Relaxed structures from a DFT study of interstitial B at the 30° Shockley partial in Si (Fd-3m)

They can include metastable forms and reference structures, such as a clean host or a free molecule. Learned potentials proposed many of the starting structures, and made any amorphous part.

The defect in the perfect supercell (BSi576, net moment 1 μB), relaxed in r2SCAN:
577
Lattice="20.0042 -18.8602 0 20.0042 18.8602 0 0 0 15.3993" pbc="T T T"
Si 24.453 -12.572 0
Si 11.114 -10.218 -0.001
Si 13.336 -9.431 -0.001
Si 26.699 -9.424 0.002
Si 13.336 -7.073 -0.001
Si 20.003 -7.07 0
Si 8.889 -6.288 -0.001
Si 15.558 -6.286 -0.001
Si 22.225 -6.281 0
Si 28.963 -6.262 0.033
Si 8.891 -3.93 -0.001
Si 15.559 -3.928 -0.001
Si 22.226 -3.924 0
Si 4.445 -3.145 -0.001
Si 11.114 -3.145 -0.001
Si 17.781 -3.14 -0.001
Si 24.447 -3.135 0.002
Si 4.445 -0.788 -0.001
Si 11.115 -0.787 -0.001
Si 17.781 -0.782 -0.001
Si 24.45 -0.779 0.001
Si 6.668 -0.003 -0.001
Si 13.337 0.002 -0.001
Si 20.004 0.004 0
Si 6.669 2.355 0
Si 13.338 2.36 -0.001
Si 20.004 2.361 -0.001
Si 26.674 2.357 -0.001
Si 8.896 3.129 0.004
Si 22.227 3.147 -0.001
Si 15.559 3.15 0
Si 8.905 5.484 0.013
Si 15.558 5.509 -0.001
Si 22.226 5.504 -0.001
Si 28.896 5.496 -0.001
Si 17.781 6.293 -0.001
Si 24.45 6.288 -0.001
Si 31.118 6.285 -0.001
Si 11.151 8.644 0.026
Si 24.449 8.645 -0.001
Si 20.002 9.433 -0.001
Si 26.672 9.429 -0.001
Si 20 11.79 -0.001
Si 26.671 11.786 -0.001
Si 22.224 12.574 0
Si 22.226 14.931 -0.001
Si 17.78 15.716 -0.001
Si 26.619 -7.008 0.066
Si 18.892 -15.717 1.923
Si 18.893 -13.359 1.923
Si 25.563 -13.359 1.924
Si 14.448 -12.576 1.923
Si 21.116 -12.572 1.923
Si 14.448 -10.218 1.923
Si 21.118 -10.214 1.921
Si 27.799 -10.214 1.929
Si 10.002 -9.431 1.924
Si 16.67 -9.43 1.923
Si 23.342 -9.429 1.924
Si 10.001 -7.074 1.924
Si 16.669 -7.072 1.924
Si 23.316 -7.073 1.933
Si 30.045 -7.075 1.949
Si 12.224 -6.288 1.924
Si 18.892 -6.284 1.926
Si 32.263 -6.287 1.861
Si 5.556 -3.931 1.924
Si 12.225 -3.93 1.924
Si 18.892 -3.925 1.925
Si 25.559 -3.899 1.934
Si 32.227 -3.934 1.919
Si 7.779 -3.145 1.924
Si 14.447 -3.142 1.924
Si 21.114 -3.139 1.926
Si 27.791 -3.144 1.925
Si 34.452 -3.148 1.917
Si 1.11 -0.787 1.923
Si 7.78 -0.787 1.924
Si 14.448 -0.784 1.924
Si 21.115 -0.782 1.925
Si 27.789 -0.787 1.921
Si 34.452 -0.791 1.922
Si 3.333 -0.001 1.923
Si 10.004 -0.005 1.926
Si 16.67 0.005 1.925
Si 23.338 0.005 1.927
Si 30.019 -0.023 1.91
Si 36.674 -0.002 1.923
Si 30.012 2.34 1.917
Si 3.334 2.357 1.923
Si 10.008 2.351 1.928
Si 16.669 2.363 1.925
Si 23.338 2.362 1.925
Si 36.674 2.356 1.923
Si 5.557 3.143 1.923
Si 12.227 3.146 1.924
Si 18.892 3.148 1.924
Si 25.562 3.144 1.924
Si 32.231 3.138 1.922
Si 12.229 5.505 1.925
Si 18.892 5.506 1.924
Si 25.561 5.501 1.924
Si 32.229 5.496 1.923
Si 7.78 6.286 1.923
Si 14.443 6.315 1.914
Si 21.115 6.29 1.924
Si 27.785 6.284 1.924
Si 21.113 8.648 1.924
Si 27.784 8.642 1.924
Si 14.439 8.681 1.904
Si 10.011 9.433 1.926
Si 16.668 9.439 1.922
Si 23.337 9.431 1.924
Si 16.642 11.794 1.905
Si 23.336 11.788 1.924
Si 18.873 12.575 1.916
Si 25.559 12.572 1.925
Si 18.89 14.931 1.923
Si 21.114 15.716 1.924
Si 25.518 -6.247 2.007
Si 20.004 -16.503 3.848
Si 22.227 -15.716 3.848
Si 15.559 -13.361 3.848
Si 22.227 -13.358 3.848
Si 17.782 -12.573 3.848
Si 24.45 -12.572 3.848
Si 11.114 -10.219 3.848
Si 17.782 -10.216 3.848
Si 24.452 -10.215 3.849
Si 13.336 -9.432 3.848
Si 20.005 -9.428 3.848
Si 26.673 -9.427 3.847
Si 13.336 -7.074 3.848
Si 8.889 -6.288 3.849
Si 15.558 -6.286 3.849
Si 8.891 -3.93 3.849
Si 15.559 -3.928 3.849
Si 35.561 -3.928 3.846
Si 4.444 -3.144 3.849
Si 11.114 -3.146 3.85
Si 31.125 -3.146 3.847
Si 4.445 -0.786 3.848
Si 11.116 -0.789 3.85
Si 31.121 -0.79 3.848
Si 37.785 -0.786 3.848
Si -0.001 0 3.849
Si 6.668 0 3.848
Si 13.337 0.002 3.849
Si 26.676 0 3.848
Si 33.343 -0.003 3.847
Si 6.669 2.358 3.848
Si 13.338 2.361 3.849
Si 20.003 2.362 3.85
Si 26.675 2.357 3.848
Si 33.341 2.354 3.848
Si 8.892 3.144 3.848
Si 28.901 3.133 3.844
Si 35.564 3.142 3.848
Si 15.557 3.157 3.846
Si 8.894 5.503 3.848
Si 15.554 5.519 3.842
Si 22.225 5.505 3.85
Si 28.898 5.493 3.846
Si 11.116 6.29 3.849
Si 17.78 6.294 3.848
Si 24.449 6.288 3.849
Si 31.119 6.284 3.848
Si 24.448 8.645 3.849
Si 17.779 8.651 3.847
Si 13.342 9.44 3.847
Si 20.001 9.434 3.848
Si 26.672 9.427 3.85
Si 13.336 11.795 3.826
Si 19.991 11.791 3.843
Si 15.559 12.574 3.847
Si 22.218 12.574 3.846
Si 22.225 14.931 3.849
Si 17.78 15.717 3.848
Si 19.997 -7.071 3.854
Si 26.681 -7.071 3.875
Si 22.217 -6.283 3.861
Si 28.902 -6.278 3.852
Si 22.227 -3.925 3.851
Si 28.901 -3.924 3.851
Si 17.781 -3.139 3.85
Si 24.447 -3.129 3.861
Si 17.781 -0.78 3.851
Si 24.449 -0.774 3.854
Si 20.004 0.004 3.85
Si 22.226 3.148 3.85
Si 11.122 8.647 3.852
Si 26.67 11.786 3.85
Si 18.893 -15.717 5.773
Si 18.893 -13.359 5.773
Si 25.562 -13.359 5.773
Si 14.448 -12.575 5.773
Si 21.116 -12.572 5.773
Si 14.447 -10.217 5.773
Si 21.116 -10.215 5.773
Si 27.789 -10.214 5.77
Si 10.002 -9.433 5.773
Si 16.67 -9.43 5.773
Si 23.339 -9.428 5.773
Si 10.002 -7.075 5.773
Si 16.667 -7.072 5.775
Si 23.341 -7.071 5.779
Si 30.013 -7.069 5.775
Si 12.225 -6.289 5.773
Si 18.888 -6.284 5.778
Si 25.563 -6.283 5.792
Si 32.236 -6.286 5.776
Si 5.556 -3.93 5.774
Si 12.226 -3.932 5.773
Si 18.892 -3.926 5.775
Si 25.564 -3.925 5.779
Si 32.231 -3.93 5.775
Si 7.779 -3.144 5.773
Si 14.448 -3.142 5.774
Si 21.116 -3.14 5.777
Si 27.786 -3.14 5.774
Si 34.454 -3.145 5.775
Si 1.11 -0.786 5.774
Si 7.78 -0.786 5.773
Si 14.448 -0.783 5.774
Si 21.116 -0.782 5.775
Si 27.786 -0.784 5.774
Si 34.452 -0.788 5.774
Si 3.333 0 5.773
Si 10.003 -0.001 5.773
Si 16.668 0.01 5.774
Si 23.338 0.008 5.779
Si 30.011 -0.003 5.774
Si 36.675 -0.001 5.774
Si 3.334 2.357 5.773
Si 10.004 2.357 5.772
Si 16.666 2.371 5.774
Si 23.338 2.364 5.776
Si 30.009 2.353 5.774
Si 36.675 2.356 5.774
Si 5.557 3.144 5.773
Si 12.226 3.147 5.774
Si 18.891 3.15 5.774
Si 25.563 3.144 5.773
Si 32.231 3.14 5.774
Si 12.227 5.505 5.774
Si 18.889 5.507 5.774
Si 25.562 5.501 5.773
Si 32.23 5.498 5.774
Si 7.78 6.288 5.772
Si 14.448 6.297 5.774
Si 21.113 6.292 5.774
Si 27.787 6.279 5.774
Si 21.112 8.65 5.774
Si 27.785 8.639 5.773
Si 14.448 8.654 5.775
Si 10.006 9.434 5.773
Si 16.671 9.435 5.775
Si 23.335 9.432 5.774
Si 16.666 11.791 5.775
Si 23.328 11.789 5.774
Si 18.888 12.575 5.774
Si 25.554 12.572 5.774
Si 18.89 14.932 5.774
Si 21.113 15.717 5.774
Si 20.004 -16.503 7.698
Si 22.227 -15.717 7.698
Si 15.559 -13.361 7.698
Si 22.227 -13.359 7.698
Si 17.781 -12.573 7.698
Si 24.45 -12.572 7.697
Si 11.113 -10.219 7.699
Si 17.781 -10.215 7.698
Si 24.452 -10.215 7.697
Si 13.336 -9.432 7.699
Si 20.003 -9.428 7.698
Si 26.673 -9.425 7.692
Si 13.335 -7.074 7.699
Si 20.005 -7.07 7.7
Si 26.675 -7.068 7.713
Si 8.889 -6.288 7.697
Si 15.556 -6.286 7.7
Si 22.23 -6.285 7.704
Si 28.896 -6.282 7.697
Si 8.891 -3.93 7.698
Si 15.559 -3.928 7.699
Si 22.229 -3.927 7.7
Si 28.899 -3.926 7.697
Si 35.561 -3.929 7.703
Si 4.444 -3.145 7.698
Si 11.114 -3.145 7.697
Si 17.78 -3.139 7.699
Si 24.452 -3.14 7.704
Si 31.123 -3.147 7.702
Si 4.445 -0.787 7.698
Si 11.116 -0.788 7.696
Si 17.78 -0.78 7.698
Si 24.452 -0.782 7.7
Si 31.121 -0.791 7.7
Si 37.785 -0.786 7.699
Si -0.001 0 7.699
Si 6.668 -0.001 7.698
Si 13.337 0.003 7.699
Si 20.004 0.004 7.699
Si 26.675 0.002 7.699
Si 33.343 -0.003 7.7
Si 6.669 2.357 7.697
Si 13.338 2.362 7.699
Si 20.003 2.362 7.699
Si 26.674 2.358 7.699
Si 33.341 2.354 7.699
Si 8.892 3.141 7.696
Si 22.226 3.149 7.699
Si 28.9 3.133 7.704
Si 35.563 3.142 7.699
Si 15.556 3.158 7.703
Si 8.895 5.499 7.694
Si 15.553 5.519 7.707
Si 22.225 5.506 7.699
Si 28.898 5.493 7.701
Si 11.115 6.291 7.699
Si 17.779 6.294 7.701
Si 24.449 6.288 7.698
Si 31.119 6.284 7.699
Si 11.119 8.649 7.697
Si 24.448 8.645 7.698
Si 17.778 8.651 7.702
Si 13.34 9.441 7.703
Si 20.001 9.434 7.701
Si 26.672 9.428 7.697
Si 13.336 11.796 7.727
Si 19.99 11.791 7.706
Si 26.67 11.786 7.697
Si 15.558 12.575 7.703
Si 22.217 12.574 7.702
Si 22.225 14.931 7.699
Si 17.78 15.717 7.7
Si 18.892 -15.717 9.623
Si 18.892 -13.36 9.623
Si 25.562 -13.361 9.621
Si 14.447 -12.576 9.624
Si 21.115 -12.572 9.622
Si 14.447 -10.218 9.623
Si 21.115 -10.214 9.622
Si 27.791 -10.222 9.606
Si 10.002 -9.431 9.623
Si 16.67 -9.43 9.623
Si 23.337 -9.425 9.619
Si 30.007 -9.418 9.616
Si 10 -7.074 9.623
Si 16.669 -7.072 9.623
Si 23.348 -7.069 9.627
Si 30.033 -7.062 9.607
Si 12.223 -6.288 9.623
Si 18.891 -6.284 9.623
Si 25.573 -6.286 9.64
Si 5.556 -3.931 9.623
Si 12.225 -3.93 9.623
Si 18.892 -3.926 9.623
Si 25.564 -3.931 9.625
Si 32.227 -3.935 9.63
Si 7.779 -3.145 9.623
Si 14.447 -3.142 9.623
Si 21.115 -3.14 9.624
Si 27.784 -3.141 9.62
Si 34.451 -3.149 9.631
Si 1.109 -0.787 9.624
Si 7.78 -0.787 9.622
Si 14.448 -0.784 9.623
Si 21.116 -0.782 9.624
Si 27.787 -0.786 9.623
Si 34.452 -0.792 9.626
Si 3.333 -0.002 9.623
Si 10.005 -0.005 9.62
Si 16.669 0.005 9.623
Si 23.338 0.005 9.623
Si 30.018 -0.024 9.638
Si 36.674 -0.002 9.624
Si 30.012 2.34 9.63
Si 3.333 2.356 9.623
Si 10.008 2.351 9.617
Si 16.669 2.363 9.624
Si 23.338 2.362 9.623
Si 36.674 2.355 9.624
Si 5.556 3.141 9.622
Si 12.227 3.148 9.624
Si 18.892 3.148 9.624
Si 25.562 3.145 9.623
Si 32.23 3.138 9.625
Si 12.227 5.508 9.624
Si 18.892 5.506 9.624
Si 25.561 5.502 9.623
Si 32.229 5.496 9.624
Si 7.781 6.282 9.618
Si 14.442 6.316 9.635
Si 21.115 6.291 9.624
Si 27.785 6.284 9.624
Si 21.113 8.648 9.625
Si 27.784 8.642 9.623
Si 14.436 8.682 9.646
Si 16.667 9.439 9.627
Si 23.337 9.431 9.623
Si 16.639 11.794 9.646
Si 23.336 11.788 9.623
Si 18.871 12.575 9.634
Si 25.559 12.572 9.623
Si 18.89 14.931 9.626
Si 21.113 15.716 9.624
Si 32.256 -6.289 9.69
Si 20.003 -16.504 11.548
Si 22.226 -15.718 11.548
Si 15.559 -13.363 11.549
Si 22.226 -13.36 11.547
Si 17.781 -12.574 11.548
Si 24.45 -12.575 11.544
Si 11.114 -10.218 11.548
Si 17.781 -10.216 11.548
Si 24.444 -10.217 11.543
Si 26.674 -9.45 11.528
Si 13.336 -9.431 11.548
Si 20.004 -9.428 11.547
Si 13.336 -7.073 11.548
Si 20.003 -7.071 11.547
Si 8.889 -6.288 11.548
Si 15.558 -6.286 11.548
Si 22.226 -6.284 11.544
Si 8.891 -3.93 11.548
Si 15.559 -3.928 11.548
Si 22.228 -3.926 11.548
Si 28.916 -3.906 11.539
Si 4.445 -3.145 11.548
Si 11.114 -3.145 11.548
Si 17.781 -3.14 11.548
Si 24.449 -3.137 11.543
Si 4.445 -0.787 11.548
Si 11.115 -0.787 11.547
Si 17.781 -0.782 11.549
Si 24.451 -0.78 11.547
Si 37.784 -0.789 11.549
Si -0.002 -0.001 11.549
Si 6.668 -0.002 11.547
Si 13.337 0.002 11.548
Si 20.004 0.004 11.549
Si 26.675 0.001 11.547
Si 6.669 2.355 11.546
Si 13.338 2.359 11.547
Si 20.004 2.361 11.549
Si 26.674 2.358 11.548
Si 33.341 2.351 11.55
Si 8.898 3.129 11.542
Si 22.227 3.147 11.549
Si 28.898 3.138 11.549
Si 35.563 3.139 11.549
Si 15.559 3.151 11.548
Si 8.906 5.482 11.528
Si 15.558 5.509 11.549
Si 22.226 5.504 11.549
Si 28.896 5.496 11.548
Si 17.781 6.293 11.549
Si 24.45 6.288 11.548
Si 31.118 6.285 11.548
Si 24.449 8.645 11.548
Si 11.142 8.654 11.522
Si 20.002 9.434 11.549
Si 26.672 9.429 11.548
Si 20 11.791 11.549
Si 26.671 11.786 11.548
Si 22.224 12.574 11.548
Si 22.226 14.931 11.548
Si 17.78 15.716 11.55
Si 26.729 -7.075 11.589
Si 28.974 -6.259 11.551
Si 35.564 -3.934 11.558
Si 31.159 -3.192 11.594
Si 31.134 -0.824 11.566
Si 33.343 -0.007 11.552
Si 11.119 6.291 11.552
Si 17.778 8.651 11.551
Si 13.338 9.508 11.576
Si 15.509 12.572 11.575
Si 13.241 11.881 11.749
Si 27.789 -10.318 13.438
Si 30.389 -6.894 13.406
Si 18.888 -15.724 13.473
Si 18.89 -13.364 13.473
Si 25.543 -13.376 13.472
Si 14.448 -12.575 13.473
Si 21.114 -12.575 13.472
Si 14.448 -10.217 13.473
Si 21.114 -10.216 13.472
Si 10.002 -9.432 13.473
Si 16.67 -9.43 13.473
Si 23.337 -9.427 13.468
Si 10.001 -7.074 13.473
Si 16.67 -7.072 13.473
Si 23.33 -7.07 13.472
Si 12.224 -6.288 13.473
Si 18.892 -6.284 13.473
Si 25.546 -6.262 13.482
B 32.335 -6.253 13.482
Si 32.252 -4.17 13.472
Si 5.556 -3.93 13.473
Si 12.225 -3.93 13.473
Si 18.892 -3.926 13.474
Si 25.558 -3.909 13.472
Si 34.418 -3.188 13.475
Si 7.779 -3.145 13.473
Si 14.447 -3.142 13.473
Si 21.115 -3.14 13.473
Si 27.787 -3.14 13.461
Si 1.109 -0.789 13.473
Si 7.78 -0.787 13.473
Si 14.448 -0.784 13.473
Si 21.116 -0.782 13.474
Si 27.789 -0.783 13.472
Si 34.437 -0.821 13.473
Si 3.331 -0.006 13.473
Si 10.003 -0.003 13.473
Si 16.67 0.005 13.474
Si 23.338 0.003 13.473
Si 30.016 -0.009 13.473
Si 36.661 -0.019 13.474
Si 30.01 2.35 13.473
Si 36.668 2.343 13.473
Si 3.329 2.35 13.473
Si 10.006 2.354 13.473
Si 16.669 2.364 13.474
Si 23.338 2.361 13.474
Si 5.552 3.13 13.474
Si 12.227 3.144 13.473
Si 18.892 3.148 13.474
Si 25.562 3.143 13.473
Si 32.231 3.14 13.473
Si 12.232 5.502 13.472
Si 18.892 5.505 13.474
Si 25.561 5.501 13.473
Si 32.229 5.498 13.473
Si 7.785 6.186 13.469
Si 14.45 6.297 13.474
Si 21.115 6.29 13.474
Si 27.785 6.284 13.473
Si 21.114 8.647 13.474
Si 27.784 8.642 13.473
Si 14.441 8.653 13.473
Si 10.079 9.427 13.49
Si 16.665 9.44 13.474
Si 23.337 9.431 13.473
Si 16.666 11.798 13.475
Si 23.335 11.788 13.473
Si 18.89 12.575 13.474
Si 25.559 12.572 13.473
Si 18.892 14.931 13.474
Si 21.114 15.715 13.473
Si 28.207 -7.903 13.788
Si 13.247 11.88 15.202
Si 20.004 -16.503 15.398
Si 22.227 -15.716 15.397
Si 15.559 -13.363 15.397
Si 22.228 -13.357 15.397
Si 17.781 -12.574 15.397
Si 17.782 -10.216 15.397
Si 24.451 -10.21 15.39
Si 20.005 -9.428 15.397
Si 28.914 -3.897 15.386
Si 35.565 -3.934 15.391
Si 31.164 -3.192 15.352
Si 31.133 -0.823 15.38
Si 37.785 -0.788 15.397
Si -0.002 0 15.398
Si 26.675 0 15.397
Si 33.343 -0.008 15.394
Si 33.341 2.351 15.396
Si 28.899 3.138 15.397
Si 35.563 3.139 15.397
Si 11.123 6.286 15.396
Si 17.778 8.65 15.397
Si 13.342 9.506 15.374
Si 15.513 12.572 15.378
